Relaxed point defects in Se9Ga8 (P3m1)

Each is one defect in a periodic cell, named by the atoms that it adds and removes. Nearby atoms may have rearranged, and its site needn't be the most stable one. Unless it was free, the lattice is the bulk crystal's, which may come from another functional.

Se in place of one Ga atom (Ga71Se82, charge -1), loosely relaxed in r2SCAN+rVV10:
153
Lattice="11.2844 0 0 5.6422 9.7726 0 0 0 33.662" pbc="T T T"
Se 0.042 0.037 0.031
Se 3.804 0.038 0.028
Se 7.567 0.037 0.028
Se 1.924 3.296 0.03
Se 5.685 3.297 0.029
Se 9.447 3.295 0.032
Se 3.805 6.555 0.029
Se 7.565 6.555 0.031
Se 11.328 6.554 0.029
Ga 3.803 2.206 1.271
Ga 7.561 2.205 1.272
Ga 11.326 2.205 1.274
Ga 5.681 5.465 1.274
Ga 9.442 5.466 1.273
Ga 13.208 5.467 1.272
Ga 7.564 8.724 1.276
Ga 11.325 8.723 1.271
Ga 15.085 8.722 1.276
Se 1.878 1.087 2.869
Se 5.64 1.085 2.868
Se 9.398 1.087 2.871
Se 3.757 4.345 2.868
Se 7.519 4.344 2.869
Se 11.281 4.346 2.868
Se 5.637 7.602 2.871
Se 9.401 7.602 2.869
Se 13.159 7.602 2.87
Ga 1.855 1.073 5.199
Ga 5.626 1.073 5.199
Ga 9.38 1.073 5.199
Ga 3.739 4.337 5.199
Ga 7.501 4.332 5.198
Ga 11.263 4.333 5.196
Ga 5.618 7.588 5.2
Ga 9.384 7.588 5.198
Ga 13.145 7.589 5.2
Se 5.617 3.244 6.33
Se 9.381 3.245 6.33
Se 13.142 3.245 6.329
Se 7.5 6.502 6.33
Se 11.262 6.502 6.332
Se 15.021 6.502 6.336
Se 9.381 9.76 6.328
Se 13.142 9.757 6.335
Se 16.901 9.759 6.332
Se 1.88 1.077 9.605
Se 5.628 1.071 9.599
Se 9.391 1.072 9.585
Se 3.736 4.331 9.594
Se 7.516 4.329 9.574
Se 11.283 4.328 9.606
Se 5.622 7.587 9.588
Se 9.397 7.592 9.606
Se 13.149 7.585 9.595
Ga 5.63 3.254 10.747
Ga 7.503 6.498 10.75
Ga 1.87 3.241 10.792
Ga 9.391 3.241 10.756
Ga 11.275 6.5 10.778
Ga 15.027 6.5 10.768
Ga 9.396 9.759 10.786
Ga 13.155 9.756 10.761
Ga 16.915 9.76 10.752
Ga 1.873 3.241 13.229
Ga 5.648 3.271 13.17
Ga 9.405 3.252 13.186
Ga 7.517 6.506 13.177
Ga 11.281 6.502 13.209
Ga 15.028 6.513 13.202
Ga 5.641 9.763 13.18
Ga 9.404 9.756 13.22
Ga 13.171 9.753 13.191
Se 5.659 1.101 14.31
Se 9.409 1.077 14.334
Se 3.769 4.34 14.337
Se 7.529 4.343 14.329
Se 5.639 7.596 14.333
Se 9.391 7.573 14.34
Se 1.87 1.06 14.354
Se 11.27 4.335 14.354
Se 13.154 7.596 14.361
Se 9.832 9.615 17.16
Se 13.201 3.349 17.366
Se 7.713 0.038 17.632
Se 5.69 3.305 17.583
Se 9.428 3.287 17.647
Se 3.806 6.541 17.581
Se 11.342 6.488 17.601
Se 7.523 6.609 17.634
Se 0.108 0.111 17.888
Ga 5.646 1.049 18.582
Ga 3.673 4.286 18.624
Ga 9.487 7.755 18.638
Ga 11.453 4.299 18.668
Ga 7.543 4.415 18.742
Ga 13.201 7.603 18.719
Ga 5.618 7.601 18.822
Ga 9.425 1.196 18.913
Se 1.939 0.444 19.377
Ga 5.577 1.104 21.042
Ga 3.708 4.312 21.074
Ga 11.276 4.359 21.112
Ga 9.401 7.663 21.08
Ga 7.504 4.396 21.166
Ga 5.591 7.616 21.245
Ga 13.153 7.612 21.152
Ga 9.326 1.147 21.327
Ga 1.676 1.033 21.643
Se 5.608 3.259 22.249
Se 7.404 0.019 22.32
Se 11.261 6.537 22.284
Se 14.988 6.452 22.323
Se 7.534 6.572 22.316
Se 3.778 0.009 22.376
Se 13.118 3.311 22.402
Se 9.379 3.352 22.382
Se 16.703 9.696 22.602
Se 1.874 1.085 25.694
Se 5.636 1.085 25.688
Se 9.389 1.097 25.708
Se 3.756 4.34 25.687
Se 7.515 4.344 25.692
Se 11.28 4.346 25.677
Se 5.638 7.59 25.703
Se 9.405 7.599 25.677
Se 13.158 7.601 25.673
Ga 13.155 3.263 26.844
Ga 7.53 6.515 26.849
Ga 11.283 6.513 26.838
Ga 15.027 6.511 26.845
Ga 9.401 9.764 26.843
Ga 13.152 9.762 26.847
Ga 16.916 9.768 26.847
Ga 5.632 3.254 26.851
Ga 9.403 3.272 26.851
Ga 5.636 3.254 29.284
Ga 9.402 3.263 29.283
Ga 13.16 3.258 29.278
Ga 7.525 6.514 29.281
Ga 11.28 6.516 29.272
Ga 15.036 6.515 29.278
Ga 9.402 9.766 29.278
Ga 13.157 9.762 29.28
Ga 16.921 9.769 29.279
Se 1.879 1.084 30.433
Se 5.639 1.082 30.442
Se 9.397 1.086 30.434
Se 3.757 4.345 30.44
Se 7.518 4.344 30.443
Se 11.284 4.349 30.44
Se 5.639 7.597 30.435
Se 9.404 7.599 30.444
Se 13.158 7.596 30.445

Se in place of one Ga atom (Ga71Se82, charge -3), loosely relaxed in r2SCAN+rVV10:
153
Lattice="11.2844 0 0 5.6422 9.7726 0 0 0 33.662" pbc="T T T"
Se 0.045 0.053 0.014
Se 3.804 0.051 0.003
Se 7.568 0.053 0.006
Se 1.922 3.309 0.003
Se 5.688 3.312 0.004
Se 9.45 3.311 0.013
Se 3.805 6.568 0.008
Se 7.57 6.567 0.011
Se 11.326 6.565 0.005
Ga 3.806 2.225 1.252
Ga 7.563 2.224 1.259
Ga 11.332 2.226 1.263
Ga 5.686 5.482 1.26
Ga 9.449 5.484 1.264
Ga 13.206 5.482 1.256
Ga 7.571 8.739 1.262
Ga 11.327 8.74 1.254
Ga 15.086 8.738 1.262
Se 1.888 1.119 2.862
Se 5.645 1.12 2.86
Se 9.408 1.12 2.864
Se 3.766 4.378 2.859
Se 7.528 4.375 2.864
Se 11.288 4.375 2.866
Se 5.647 7.634 2.862
Se 9.41 7.633 2.863
Se 13.167 7.634 2.859
Ga 1.851 1.049 5.188
Ga 5.616 1.046 5.186
Ga 9.377 1.05 5.188
Ga 3.734 4.304 5.184
Ga 7.499 4.305 5.189
Ga 11.256 4.307 5.191
Ga 5.618 7.566 5.186
Ga 9.377 7.566 5.189
Ga 13.137 7.565 5.185
Se 5.613 3.223 6.322
Se 9.374 3.222 6.329
Se 13.135 3.223 6.324
Se 7.494 6.482 6.326
Se 11.254 6.485 6.326
Se 15.018 6.483 6.321
Se 9.372 9.741 6.324
Se 13.137 9.738 6.326
Se 16.895 9.738 6.329
Se 1.861 1.066 9.629
Se 5.624 1.059 9.599
Se 9.384 1.061 9.6
Se 3.74 4.321 9.611
Se 7.504 4.322 9.573
Se 11.274 4.33 9.606
Se 5.621 7.58 9.607
Se 9.398 7.582 9.604
Se 13.146 7.578 9.592
Ga 5.632 3.233 10.764
Ga 9.38 3.241 10.754
Ga 13.145 3.242 10.799
Ga 7.512 6.484 10.755
Ga 11.275 6.498 10.788
Ga 15.019 6.495 10.778
Ga 9.391 9.75 10.79
Ga 13.145 9.745 10.772
Ga 16.898 9.749 10.791
Ga 5.627 3.237 13.192
Ga 13.15 3.236 13.234
Ga 9.389 3.252 13.177
Ga 3.745 6.486 13.209
Ga 7.517 6.493 13.179
Ga 11.274 6.5 13.224
Ga 9.386 9.761 13.224
Ga 13.142 9.756 13.203
Ga 16.907 9.755 13.222
Se 9.375 1.09 14.327
Se 7.51 4.326 14.333
Se 5.639 7.566 14.33
Se 1.862 1.064 14.371
Se 5.628 1.076 14.357
Se 3.757 4.32 14.359
Se 11.262 4.325 14.358
Se 9.384 7.583 14.354
Se 13.16 7.589 14.364
Se 16.621 9.622 17.167
Se 13.2 3.407 17.323
Se 3.827 0.032 17.465
Se 5.656 3.276 17.643
Se 9.438 3.258 17.649
Se 11.261 6.526 17.636
Se 7.489 0.038 17.655
Se 3.788 6.49 17.67
Se 7.534 6.576 17.658
Ga 9.548 1.006 18.674
Ga 5.56 1.062 18.735
Ga 3.648 4.283 18.692
Ga 11.45 4.282 18.667
Ga 7.546 4.373 18.745
Ga 13.167 7.602 18.714
Ga 5.648 7.809 18.695
Ga 9.424 7.763 18.718
Se 1.634 0.786 19.457
Ga 9.526 1.049 21.128
Ga 3.745 4.33 21.142
Ga 11.38 4.316 21.118
Ga 13.168 7.603 21.144
Ga 5.663 7.728 21.14
Ga 5.636 1.093 21.174
Ga 7.552 4.371 21.158
Ga 9.432 7.692 21.158
Ga 1.923 1.084 21.688
Se 7.566 0.022 22.274
Se 5.665 3.284 22.315
Se 9.453 3.255 22.26
Se 3.788 6.529 22.274
Se 11.295 6.504 22.301
Se 7.539 6.565 22.28
Se 13.197 3.379 22.533
Se 9.553 9.732 22.563
Se 16.845 9.733 22.603
Se 1.879 1.081 25.708
Se 5.648 1.087 25.702
Se 9.399 1.089 25.699
Se 3.77 4.338 25.703
Se 7.528 4.34 25.692
Se 11.28 4.338 25.69
Se 5.646 7.589 25.702
Se 9.401 7.593 25.693
Se 13.164 7.597 25.682
Ga 11.284 6.509 26.846
Ga 5.652 3.255 26.861
Ga 9.404 3.255 26.86
Ga 13.161 3.26 26.85
Ga 7.527 6.507 26.859
Ga 15.039 6.512 26.851
Ga 9.409 9.763 26.851
Ga 13.165 9.763 26.853
Ga 16.917 9.763 26.852
Ga 5.649 3.254 29.29
Ga 9.404 3.257 29.289
Ga 13.161 3.26 29.281
Ga 7.528 6.511 29.289
Ga 11.287 6.514 29.279
Ga 15.036 6.515 29.284
Ga 5.639 9.767 29.282
Ga 9.408 9.762 29.282
Ga 13.161 9.761 29.285
Se 1.884 1.083 30.433
Se 5.643 1.082 30.445
Se 9.401 1.081 30.441
Se 3.763 4.341 30.439
Se 11.285 4.347 30.446
Se 5.64 7.595 30.44
Se 9.41 7.595 30.449
Se 7.527 4.343 30.454
Se 13.162 7.596 30.455
